Relaxed surfaces of AgV2O6 (P-1)

Miller indices refer to the conventional cell with roughly a = 3.6 Å, b = 5.0 Å, c = 7.0 Å, alpha = 108.9°, beta = 92.5°, gamma = 70.9°. A slab's termination, or an adsorbate's site, needn't be the most stable one. Unless it was free, the lattice is the bulk crystal's, which may come from another functional.

A (011) slab (4 Ag, 24 O and 8 V atoms, net moment 0.1 μB), relaxed in r2SCAN:
36
Lattice="3.587 0 0 -1.5179 9.4257 0 0 0 27.0906" pbc="T T F"
O 1.561 0.665 7.255
O 1.791 5.434 8.267
V 1.56 0.069 8.716
O 0.05 7.413 8.713
O 1.837 8.934 8.911
Ag 1.633 3.478 9.012
V 1.875 6.912 9.039
O 1.57 1.515 9.722
O -0.199 4.012 10.381
O 1.892 6.543 10.665
O 0.004 8.917 11.243
O -0.233 1.535 11.84
V 1.562 1.024 11.972
V -0.232 3.587 11.983
O 1.556 3.102 12.128
Ag -0.144 7.03 12.068
O -0.265 5.089 12.813
O 1.396 7.486 13.489
O 1.59 0.653 13.602
O -0.335 3.05 14.277
Ag 3.13 1.109 15.023
O 1.431 5.037 14.963
V -0.369 4.551 15.108
V 1.424 7.115 15.118
O -0.368 6.604 15.25
O 1.464 8.648 15.847
O 1.094 1.595 16.426
O -0.402 4.127 16.709
O 1.416 6.623 17.368
V 1.112 1.227 18.051
Ag 1.354 4.66 18.079
O -0.369 8.63 18.179
O 2.936 0.726 18.377
V 1.427 8.069 18.375
O 1.196 2.704 18.824
O 1.426 7.474 19.835

A (01-2) slab (4 Ag, 24 O and 8 V atoms, net moment 3.1 μB), relaxed in r2SCAN:
36
Lattice="3.587 0 0 0.4707 9.3229 0 0 0 26.1121" pbc="T T F"
O 3.761 7.487 7.382
O 1.53 0.088 7.504
O 3.791 4.807 7.876
V 3.482 0.064 8.008
O 3.295 1.851 7.983
Ag 1.593 3.12 8.192
V 3.781 6.3 8.578
O 1.987 6.479 9.127
O 3.936 8.93 9.59
O 1.989 3.933 10.354
O 3.781 6.118 10.597
V 1.984 6.257 11.12
O 2.045 1.439 11.243
Ag 0.021 0.053 11.597
V 2.025 3.049 11.762
O 1.97 7.78 11.755
O 0.214 3.134 12.273
O 2.024 5.255 12.519
O 0.176 0.585 13.593
O 1.985 2.706 13.839
V 0.174 2.792 14.35
O 0.7 7.383 14.357
Ag 2.178 5.787 14.515
O 3.741 4.401 14.87
V 0.686 8.906 14.992
O 2.476 9.046 15.515
O 0.21 1.907 15.759
O 2.321 6.233 16.523
O 0.683 8.684 16.985
V 2.476 8.863 17.535
Ag 0.606 2.721 17.92
O 2.492 3.989 18.129
V 2.304 5.776 18.104
O 1.995 1.033 18.236
O 0.669 5.752 18.608
O 2.496 7.676 18.731

A (111) slab (4 Ag, 24 O and 8 V atoms, net moment 3.7 μB), relaxed in r2SCAN:
36
Lattice="5.0313 0 0 -0.7854 7.7001 0 0 0 24.0838" pbc="T T F"
O 2.777 2.002 6.896
O 4.119 7.578 6.899
O 2.969 5.091 7.189
V 4.003 1.173 7.663
Ag 1.521 3.633 7.698
V 3.878 6.117 8.088
O 0.342 5.394 8.226
O -0.003 2.311 8.452
O 3.396 0.028 8.809
O 3.184 5.678 9.829
O 2.302 3.161 10.038
O 0.298 7.686 10.019
V 1.806 7.047 10.406
Ag 0.297 1.838 10.609
V 2.938 4.261 11.041
O 4.498 3.633 11.341
O 1.399 5.615 11.424
O 3.34 0.368 11.461
O 0.908 1.279 12.623
O 2.064 3.732 12.66
O 3.996 5.714 12.743
V 0.524 5.086 13.043
Ag 3.166 7.508 13.475
V 1.656 2.3 13.678
O 1.161 6.186 14.046
O 3.165 1.661 14.065
O 0.279 3.668 14.254
O 0.852 1.619 15.274
O 3.466 7.036 15.632
O 3.121 3.953 15.858
V 4.616 3.23 15.996
V 0.245 0.474 16.421
Ag 1.942 5.714 16.386
O 0.494 4.256 16.895
O 4.375 1.769 17.185
O 0.686 7.345 17.188
